Relaxed surfaces of HgBa7Sr6O28 (P-1)

Miller indices refer to the conventional cell with roughly a = 7.6 Å, b = 10.2 Å, c = 10.1 Å, alpha = 60.3°, beta = 89.2°, gamma = 78.7°. A slab's termination, or an adsorbate's site, needn't be the most stable one. Unless it was free, the lattice is the bulk crystal's, which may come from another functional.

A (032) slab (28 Ba, 4 Hg, 112 O and 24 Sr atoms), relaxed in r2SCAN:
168
Lattice="7.5945 0 0 3.5072 26.5741 0 0 0 27.2545" pbc="T T F"
O 1.883 1.768 7.878
O 1.886 9.455 7.925
O 5.396 13.057 7.892
O 5.759 16.632 7.889
O 9.245 24.564 7.913
O 1.734 5.581 7.992
O 9.239 13.179 8.016
O 8.886 21.032 8.028
O 5.456 24.47 7.963
O 5.208 5.219 8.097
O 9.048 16.714 8.239
O 4.932 20.246 8.156
O 5.979 9.002 8.264
O 5.999 1.366 8.404
Ba 7.33 3.632 8.63
Ba 3.835 7.495 8.646
Ba 7.34 11.208 8.602
Ba 3.646 15.143 8.582
Ba 7.349 18.839 8.634
Ba 3.457 22.589 8.627
Ba 7.336 26.495 8.667
Sr 3.364 3.676 8.818
Sr 7.302 14.858 8.755
Sr 3.675 26.256 8.802
Sr 7.845 7.465 8.864
Sr 3.425 11.439 8.903
Hg 3.547 18.874 8.874
Sr 7.421 22.87 8.87
O 5.634 20.989 9.206
O 5.915 5.84 9.257
O 5.205 9.722 9.304
O 9.718 17.42 9.333
O 1.727 1.708 9.36
O 1.811 9.458 9.412
O 5.443 13.149 9.379
O 5.703 16.735 9.374
O 9.294 24.608 9.404
O 5.235 2.07 9.475
O 1.873 5.593 9.476
O 9.175 13.136 9.507
O 9.051 20.926 9.509
O 5.462 24.513 9.454
O 7.524 3.687 11.229
O 3.563 15.148 11.19
O 7.477 15.058 11.232
O 3.582 22.614 11.227
O 3.699 3.712 11.257
O 7.458 7.564 11.276
O 7.113 18.578 11.287
O 7.298 22.679 11.316
O 7.032 26.187 11.345
O 3.454 7.224 11.383
O 7.052 10.911 11.374
O 3.303 11.651 11.44
O 3.779 26.144 11.367
O 3.878 18.576 11.496
Sr 5.534 16.714 11.84
Ba 5.647 5.709 11.94
Hg 5.57 9.418 11.895
Ba 1.812 1.673 11.967
Sr 1.773 5.383 11.96
Ba 1.784 9.423 12.005
Ba 5.489 13.118 11.974
Sr 9.33 13.497 11.985
Ba 9.296 17.147 12.049
Ba 5.441 20.671 11.967
Sr 9.24 21.082 12.007
Sr 5.424 24.341 11.958
Ba 9.208 24.748 12.036
Sr 5.574 2.126 12.072
O 7.211 0.296 12.487
O 4.125 7.926 12.489
O 7.695 11.611 12.495
O 7.627 19.219 12.525
O 4.003 0.231 12.608
O 7.532 3.707 12.705
O 3.629 3.791 12.731
O 7.84 7.196 12.654
O 3.822 11.156 12.743
O 3.616 15.162 12.666
O 7.41 15.16 12.705
O 3.28 19.236 12.695
O 3.514 22.745 12.694
O 7.333 22.776 12.786
O 1.943 5.624 14.524
O 5.634 5.708 14.549
O 1.746 13.213 14.469
O 9.263 20.829 14.55
O 5.257 24.833 14.511
O 5.326 2.219 14.6
O 1.568 9.184 14.646
O 5.565 13.244 14.56
O 5.799 16.753 14.559
O 5.463 20.828 14.589
O 9.047 16.77 14.73
O 1.447 1.49 14.765
O 5.955 9.119 14.767
O 8.978 24.379 14.759
Sr 7.593 7.29 15.183
Ba 7.466 11.242 15.219
Sr 7.434 14.908 15.248
Ba 7.378 18.842 15.206
Ba 7.295 26.566 15.25
Ba 7.52 3.706 15.315
Sr 3.799 4.032 15.295
Ba 3.76 7.742 15.288
Sr 3.655 11.648 15.296
Ba 3.638 15.318 15.287
Sr 7.343 22.492 15.269
Ba 3.59 22.871 15.28
Sr 3.545 19.276 15.414
Hg 3.509 26.571 15.36
O 5.201 17.413 15.758
O 5.776 24.338 15.814
O 2.118 2.191 15.872
O 2.047 9.802 15.909
O 5.3 9.845 15.887
O 1.781 13.31 15.938
O 9.621 25.079 15.881
O 5.708 1.852 15.979
O 1.873 5.704 15.998
O 5.642 5.729 16.025
O 5.497 13.376 16.027
O 9.561 17.411 15.967
O 9.196 20.931 16.023
O 5.516 20.842 16.064
O 7.623 15.064 17.745
O 7.498 22.854 17.747
O 3.699 3.822 17.779
O 7.932 7.346 17.78
O 3.617 11.476 17.8
O 7.268 26.531 17.842
O 3.845 7.707 17.894
O 7.38 11.381 17.851
O 6.956 18.569 17.922
O 3.376 19.255 17.88
O 3.636 22.841 17.875
O 7.251 3.575 17.998
O 3.445 15.001 18.048
O 3.874 26.267 17.95
Sr 5.321 1.95 18.39
Sr 2.208 5.739 18.437
Sr 9.253 13.12 18.385
Hg 5.532 17.116 18.381
Sr 5.654 24.55 18.352
Sr 5.404 9.733 18.453
Sr 9.371 21.131 18.499
Ba 1.737 1.921 18.609
Ba 5.837 5.783 18.625
Ba 1.743 9.494 18.588
Ba 5.622 13.4 18.627
Ba 9.324 17.151 18.621
Ba 5.433 20.846 18.672
Ba 9.334 24.782 18.652
O 7.167 8.049 18.851
O 7.187 0.413 18.991
O 7.625 19.276 19.015
O 4.147 15.743 19.099
O 7.958 4.197 19.158
O 7.787 14.957 19.227
O 7.434 22.811 19.239
O 3.838 3.834 19.263
O 7.429 11.425 19.341
O 3.623 11.519 19.291
O 7.193 26.534 19.33
O 3.689 7.648 19.376
O 3.32 19.358 19.366
O 3.683 22.932 19.362

A (021) slab (21 Ba, 3 Hg, 84 O and 18 Sr atoms), relaxed in r2SCAN with the first 59 atoms held:
126
Lattice="7.5945 0 0 -2.0646 17.4729 0 0 0 31.3889" pbc="T T F"
O 3.314 10.692 12.33
O -0.571 9.949 12.517
Ba 5.496 12.265 12.648
Sr 1.761 12.609 12.608
O -0.177 6.678 12.917
O -0.16 14.38 12.95
O 3.623 14.395 12.964
O 3.457 6.386 13.217
Ba 1.775 8.623 13.336
Hg 5.572 8.623 13.336
O 0.092 10.861 13.456
O -0.074 2.852 13.708
O 3.709 2.867 13.723
O 3.726 10.569 13.756
Ba 5.648 4.982 14.024
Sr 1.788 4.638 14.065
O 4.12 7.297 14.156
O 0.235 6.555 14.342
O -1.796 16.326 14.498
O 1.468 16.369 14.59
Ba 1.833 1.022 14.761
Sr 5.587 1.477 14.82
O 1.735 12.858 15.13
O 5.571 12.858 15.136
O -0.044 3.146 15.15
O 3.652 3.232 15.16
Sr -0.148 14.656 15.498
Ba 3.643 15.057 15.489
O 5.176 17.214 15.525
O 1.952 17.209 15.712
O 1.555 8.887 15.977
O 5.926 8.882 16.164
Ba -0.136 11.039 16.2
Sr 3.655 11.44 16.191
O 1.92 5.392 16.529
O 5.616 5.477 16.539
O 1.772 13.239 16.56
O 5.531 13.238 16.554
Sr -0.015 7.146 16.869
Ba 3.739 7.601 16.928
O 2.039 9.727 17.099
O 5.304 9.77 17.191
O 5.336 2.069 17.347
O 1.452 1.326 17.533
Sr 3.784 3.986 17.625
Ba -0.076 3.642 17.665
O -0.219 15.527 17.933
O 1.862 5.756 17.966
O 5.646 5.772 17.981
O 3.415 15.236 18.234
Hg 0 0 18.353
Ba 3.797 0 18.353
O 2.115 2.237 18.472
O -0.116 11.701 18.725
O 3.667 11.717 18.74
O 5.749 1.946 18.773
Ba 5.606 13.831 19.041
Sr 1.746 13.487 19.081
O 4.078 16.147 19.173
O 1.315 14.775 7.908
O 5.009 15.93 8.232
Ba 0.018 16.955 8.397
O 5.457 11.476 8.601
O 1.666 11.477 8.766
Hg 3.552 17.239 8.895
Ba 3.552 13.527 8.964
Sr -0.179 13.225 9.225
O 4.056 0.883 9.313
O 1.898 7.915 9.3
O 5.729 15.228 9.313
O 1.48 15.095 9.361
Ba -0.267 9.664 9.715
O 5.919 7.48 9.792
Sr 3.424 9.976 9.938
O 5.689 4.118 10.029
O 1.807 4.103 10.103
O 5.424 11.75 10.068
O 1.604 11.727 10.238
Ba 3.745 6.17 10.429
Sr 0.056 5.922 10.607
O 5.184 8.404 10.688
O 1.496 0.079 10.83
O 1.754 8.098 10.773
Sr 3.751 2.614 11.1
Ba -0.123 2.311 11.214
O 5.677 4.453 11.48
O 3.62 14.148 11.503
O 6.124 0.065 11.571
O 1.861 4.386 11.568
O -0.2 13.931 11.551
Sr 5.596 15.777 11.948
Ba 1.723 16.287 11.859
O 2.019 0.87 11.972
O 5.278 1.026 12.287
O 0.202 15.428 19.34
O 0.204 7.661 19.418
O 3.399 7.64 19.656
Ba 1.824 9.865 19.875
O 3.647 4.208 20.091
Sr 5.595 10.385 20.112
O 3.584 12.175 20.123
O -0.145 4.193 20.204
O 0.031 12.013 20.159
Sr 1.755 5.905 20.4
O -0.346 8.456 20.522
Ba 5.622 6.369 20.552
O 4.019 8.504 20.646
O 3.802 0.556 20.9
O 0.39 0.253 20.986
Sr 5.458 2.696 21.081
Ba 1.806 2.453 21.286
O 3.693 4.551 21.54
O 1.938 14.397 21.461
O -0.096 4.595 21.638
O 5.68 14.477 21.569
O 7.22 1.181 21.848
Sr 0.071 16.127 21.753
Ba 3.784 16.442 21.977
O 5.582 11.297 22.299
O 3.699 0.786 22.364
O 2.08 10.949 22.493
Sr 3.833 12.82 22.478
Ba -0.131 12.597 22.749
O 1.888 14.703 22.897
O 5.707 14.764 23.029
O 2.083 11.506 23.719

A (021) slab (21 Ba, 3 Hg, 84 O and 18 Sr atoms), relaxed in r2SCAN with the first 59 atoms held:
126
Lattice="7.5945 0 0 -2.0646 17.4729 0 0 0 31.3889" pbc="T T F"
O 3.314 10.692 12.33
O -0.571 9.949 12.517
Ba 5.496 12.265 12.648
Sr 1.761 12.609 12.608
O -0.177 6.678 12.917
O -0.16 14.38 12.95
O 3.623 14.395 12.964
O 3.457 6.386 13.217
Ba 1.775 8.623 13.336
Hg 5.572 8.623 13.336
O 0.092 10.861 13.456
O -0.074 2.852 13.708
O 3.709 2.867 13.723
O 3.726 10.569 13.756
Ba 5.648 4.982 14.024
Sr 1.788 4.638 14.065
O 4.12 7.297 14.156
O 0.235 6.555 14.342
O -1.796 16.326 14.498
O 1.468 16.369 14.59
Ba 1.833 1.022 14.761
Sr 5.587 1.477 14.82
O 1.735 12.858 15.13
O 5.571 12.858 15.136
O -0.044 3.146 15.15
O 3.652 3.232 15.16
Sr -0.148 14.656 15.498
Ba 3.643 15.057 15.489
O 5.176 17.214 15.525
O 1.952 17.209 15.712
O 1.555 8.887 15.977
O 5.926 8.882 16.164
Ba -0.136 11.039 16.2
Sr 3.655 11.44 16.191
O 1.92 5.392 16.529
O 5.616 5.477 16.539
O 1.772 13.239 16.56
O 5.531 13.238 16.554
Sr -0.015 7.146 16.869
Ba 3.739 7.601 16.928
O 2.039 9.727 17.099
O 5.304 9.77 17.191
O 5.336 2.069 17.347
O 1.452 1.326 17.533
Sr 3.784 3.986 17.625
Ba -0.076 3.642 17.665
O -0.219 15.527 17.933
O 1.862 5.756 17.966
O 5.646 5.772 17.981
O 3.415 15.236 18.234
Hg 0 0 18.353
Ba 3.797 0 18.353
O 2.115 2.237 18.472
O -0.116 11.701 18.725
O 3.667 11.717 18.74
O 5.749 1.946 18.773
Ba 5.606 13.831 19.041
Sr 1.746 13.487 19.081
O 4.078 16.147 19.173
O 1.316 14.777 7.907
O 5.008 15.93 8.231
Ba 0.017 16.955 8.394
O 5.457 11.477 8.601
O 1.667 11.479 8.766
Hg 3.552 17.238 8.894
Ba 3.553 13.527 8.964
Sr -0.177 13.225 9.225
O 4.057 0.882 9.313
O 1.901 7.918 9.299
O 5.73 15.227 9.311
O 1.48 15.096 9.36
Ba -0.266 9.664 9.715
O 5.919 7.48 9.791
Sr 3.425 9.975 9.937
O 5.687 4.117 10.028
O 1.806 4.104 10.101
O 5.425 11.751 10.068
O 1.604 11.726 10.238
Ba 3.744 6.171 10.429
Sr 0.055 5.922 10.607
O 5.185 8.404 10.687
O 1.496 0.08 10.827
O 1.753 8.097 10.772
Sr 3.749 2.614 11.1
Ba -0.124 2.311 11.214
O 5.675 4.453 11.479
O 3.621 14.149 11.503
O 6.124 0.065 11.574
O 1.86 4.384 11.566
O -0.2 13.932 11.551
Sr 5.597 15.777 11.947
Ba 1.724 16.287 11.86
O 2.016 0.867 11.973
O 5.277 1.027 12.287
O 0.002 7.82 19.322
O 0.204 15.42 19.339
O 3.319 7.586 19.678
Ba 1.868 9.856 19.881
O 3.595 4.227 20.087
Sr 5.736 10.302 20.102
O 3.62 12.148 20.122
O -0.206 4.213 20.188
O 0.076 11.994 20.161
Sr 1.584 6.018 20.405
O 4.126 8.564 20.379
Ba 5.542 6.348 20.538
O -0.013 8.138 20.767
O 3.786 0.561 20.894
O 0.386 0.251 20.986
Sr 5.406 2.713 21.089
Ba 1.773 2.49 21.264
O 1.957 14.41 21.444
O 3.606 4.581 21.534
O -0.183 4.551 21.636
O 5.689 14.475 21.572
Sr 0.083 16.138 21.746
O 7.186 1.193 21.793
Ba 3.779 16.442 21.976
O 5.61 11.284 22.252
O 3.694 0.816 22.353
O 2.046 10.949 22.461
Sr 3.843 12.791 22.459
Ba -0.101 12.61 22.749
O 1.888 14.699 22.888
O 5.708 14.763 23.027
O 2.113 11.443 23.715

A (011) slab (14 Ba, 2 Hg, 56 O and 12 Sr atoms), relaxed in r2SCAN with the first 42 atoms held:
84
Lattice="7.5945 0 0 -2.0227 9.9764 0 0 0 33.2436" pbc="T T F"
O 0.268 0.947 12.819
Sr -0.106 8.977 12.844
O 3.533 0.938 12.92
O 1.814 7.218 13.049
O 5.572 7.221 13.043
Ba 3.685 9.328 13.038
Ba 1.833 2.69 14.137
O -0.074 4.801 14.148
O 7.24 1.198 14.154
O 3.709 4.806 14.168
O 4.017 1.1 14.313
Sr 5.587 3.053 14.417
Sr 1.788 6.165 15.354
O -0.177 8.506 15.387
O -0.044 4.33 15.542
Ba 5.648 6.483 15.492
O 3.457 8.103 15.5
O 3.652 4.399 15.593
O 0.235 7.683 16.557
Hg 0 0 16.728
Ba 3.797 0 16.728
O 1.452 1.558 16.686
O 4.12 8.418 16.77
O 5.336 2.294 16.899
O 1.92 5.577 17.863
O 5.616 5.646 17.914
O 2.115 1.874 17.956
Ba -0.076 3.494 17.965
O 5.749 1.471 18.069
Sr 3.784 3.811 18.103
Sr -0.015 6.923 19.039
O 1.555 8.876 19.144
O 1.862 5.17 19.288
O 5.646 5.176 19.309
Ba 3.739 7.287 19.319
O -1.669 8.779 19.303
Ba 1.887 0.648 20.418
O -0.001 2.756 20.413
O 3.758 2.758 20.407
O 2.039 9.038 20.536
Sr 5.678 1 20.612
O 5.304 9.029 20.637
O -0.479 6.366 7.891
Ba 2.048 5.15 8.004
O 3.435 7.292 8.031
O 4.143 3.717 8.128
Hg 5.647 4.939 8.12
O 1.983 0.428 9.098
O 5.86 0.568 9.109
O 0.189 6.777 9.143
Ba 5.606 8.445 9.141
O 3.518 6.75 9.422
Sr 1.935 8.727 9.445
O 1.636 3.911 10.166
Ba 3.915 2.212 10.313
O 5.827 0.093 10.522
Sr 0.2 1.782 10.483
O -0.03 9.972 10.527
O 6.146 3.5 10.816
O 1.916 3.723 11.61
Ba -0.126 5.535 11.647
O 1.745 7.626 11.64
O 5.571 7.559 11.606
Sr 3.634 5.834 11.832
O 5.267 3.955 11.913
O 0.325 6.067 21.496
Sr 1.883 4.113 21.587
O 0.012 2.293 21.805
O 3.74 2.304 21.78
O 3.5 6.107 21.805
Ba 5.67 4.44 22.153
O -0.576 6.745 22.37
O 3.535 9.921 22.894
Ba 1.754 7.804 23.04
O -0.097 9.936 22.991
O 4.017 6.36 23.126
Sr 5.495 8.393 23.082
Sr 3.797 1.412 24.024
O 1.131 4.206 24.017
O 2.149 3.299 24.059
O 5.535 2.952 24.213
O 3.601 9.594 24.344
Ba -0.079 1.786 24.366
O -0.183 9.526 24.398

A (21-2) slab (28 Ba, 4 Hg, 112 O and 24 Sr atoms), relaxed in r2SCAN:
168
Lattice="12.6698 0 0 6.0958 19.4656 0 0 0 24.8599" pbc="T T F"
O 10.381 6.336 7.564
O 6.573 0.427 7.861
O 13.176 10.625 7.889
Sr 11.898 8.287 8.213
Ba 4.124 1.432 8.272
Ba 7.845 7.078 8.31
O 10.12 10.061 8.344
O 9.594 1.166 8.374
O 10.952 1.714 8.395
O 1.393 2.231 8.405
Hg 7.984 2.533 8.381
O 2.222 3.46 8.428
O 5.307 3.95 8.383
O 6.74 4.24 8.352
Ba 12.083 4.292 8.429
O 8.717 9.576 8.383
Ba 15.715 9.767 8.443
Ba 11.218 12.518 8.373
Ba 6.593 15.333 8.444
O 13.62 6.357 8.504
O 14.417 7.595 8.473
O 5.795 8.914 8.51
O 4.45 11.9 8.513
O 5.214 13.159 8.509
O 12.209 15.112 8.496
O 13.64 15.509 8.473
O 17.401 17.373 8.539
O 7.974 17.499 8.459
Ba 14.624 18.033 8.477
O 8.762 18.748 8.496
Sr 0.185 0.001 8.557
Sr 3.395 5.672 8.635
O 5.065 7.618 8.584
O 13.846 11.734 8.631
O 8.449 13.276 8.611
Sr 6.931 11.228 8.677
Sr 15.437 13.852 8.707
O 9.238 14.531 8.697
O 16.631 16.111 8.711
Sr 10.414 16.774 8.734
O 12.019 18.961 8.831
O 10.354 6.413 9.049
O 12.014 8.806 10.627
Sr 1.918 2.749 10.833
O 4.454 2.044 10.862
O 7.34 6.315 10.943
Ba 9.533 9.717 10.911
O 18.403 18.955 10.871
O 0.425 0.74 10.987
O 11.437 3.865 11.019
Ba 5.934 4.16 11.001
O 12.757 4.54 10.988
Sr 5.541 8.263 10.979
Hg 13.422 11.045 11.016
O 10.576 12.269 11.004
O 11.993 12.651 11.03
Ba 12.967 15.315 11.028
O 15.38 18.405 11.018
Ba 10.356 1.439 11.065
O 7.694 2.143 11.068
O 3.153 4.971 11.08
O 3.943 6.226 11.053
O 8.019 7.612 11.105
O 14.939 9.539 11.113
O 3.661 9.998 11.061
O 6.696 10.514 11.13
O 7.543 11.726 11.095
O 14.843 13.313 11.07
Sr 8.72 13.982 11.108
O 6.234 14.699 11.082
O 7.005 15.957 11.115
Sr 17.184 16.701 11.114
O 11.044 17.328 11.107
O 14.015 17.827 11.068
O 3.658 0.842 11.159
Ba 13.855 6.998 11.2
Ba 4.797 12.503 11.246
O 10.235 16.092 11.24
Ba 8.327 18.181 11.21
Sr 6.134 0.131 11.258
Sr 9.806 5.714 11.315
O 15.651 14.563 11.254
O 8.454 3.359 11.475
O 11.371 7.886 11.598
O 2.083 3.264 13.262
O 5 7.792 13.385
Sr 3.648 5.436 13.545
Sr 7.32 11.019 13.601
Ba 11.223 12.435 13.65
O 9.315 14.524 13.62
O 16.568 16.053 13.606
Ba 14.753 18.113 13.614
O 6.758 0.637 13.73
O 11.185 1.612 13.747
Ba 12.269 4.152 13.66
O 9.796 10.308 13.701
Sr 15.036 13.915 13.746
O 12.545 14.659 13.745
Hg 0.032 0.105 13.844
O 9.794 1.152 13.799
O 5.435 3.539 13.755
O 9.511 4.925 13.807
O 10.301 6.179 13.78
O 14.687 7.285 13.841
O 5.761 9.007 13.792
Ba 3.098 9.712 13.795
O 4.17 12.211 13.842
O 5.535 12.789 13.792
O 8.506 13.288 13.752
Ba 6.583 15.301 13.832
O 13.316 15.917 13.778
Sr 10.83 16.634 13.751
O 17.377 17.303 13.79
O 7.557 17.965 13.83
O 12.007 18.89 13.765
Ba 3.921 1.433 13.949
Sr 7.913 2.888 13.881
O 6.114 4.835 13.917
O 13.367 6.61 13.872
Ba 7.52 6.99 13.859
O 13.029 10.41 13.873
O 8.974 18.347 13.856
Sr 11.536 8.402 14.026
O 9 9.107 13.998
O 13.817 11.661 13.989
O 1.44 2.344 14.233
O 3.1 4.737 15.811
O 7.531 11.655 16.029
Sr 9.136 13.842 16.126
O 15.589 14.505 16.149
Sr 10.059 5.479 16.225
O 10.312 16.085 16.163
Sr 16.783 16.764 16.153
O 11.101 17.34 16.249
O 18.374 18.882 16.229
Sr 12.619 19.388 16.183
O 8.389 3.532 16.276
Sr 13.269 11.15 16.303
O 14.819 13.243 16.321
O 15.1 18.716 16.347
Ba 10.409 1.383 16.417
O 7.659 2.236 16.35
O 11.707 3.556 16.387
O 12.503 4.793 16.356
Ba 14.041 6.859 16.431
O 11.233 7.69 16.432
O 10.788 11.868 16.364
Ba 4.926 12.583 16.383
O 11.576 13.117 16.401
O 5.91 15.107 16.387
Ba 12.957 15.283 16.416
O 7.341 15.504 16.363
O 14.336 17.457 16.351
O 3.334 1.09 16.516
O 4.737 1.574 16.477
Ba 5.609 4.072 16.55
O 6.714 6.91 16.508
O 8.147 7.2 16.477
Hg 5.47 8.617 16.479
O 12.061 8.92 16.455
O 15.172 9.437 16.465
O 3.86 9.985 16.486
Ba 8.332 18.098 16.487
Sr 1.557 2.864 16.647
Ba 9.33 9.718 16.588
O 0.278 0.525 16.971
O 6.881 10.723 16.999
O 3.073 4.814 17.296
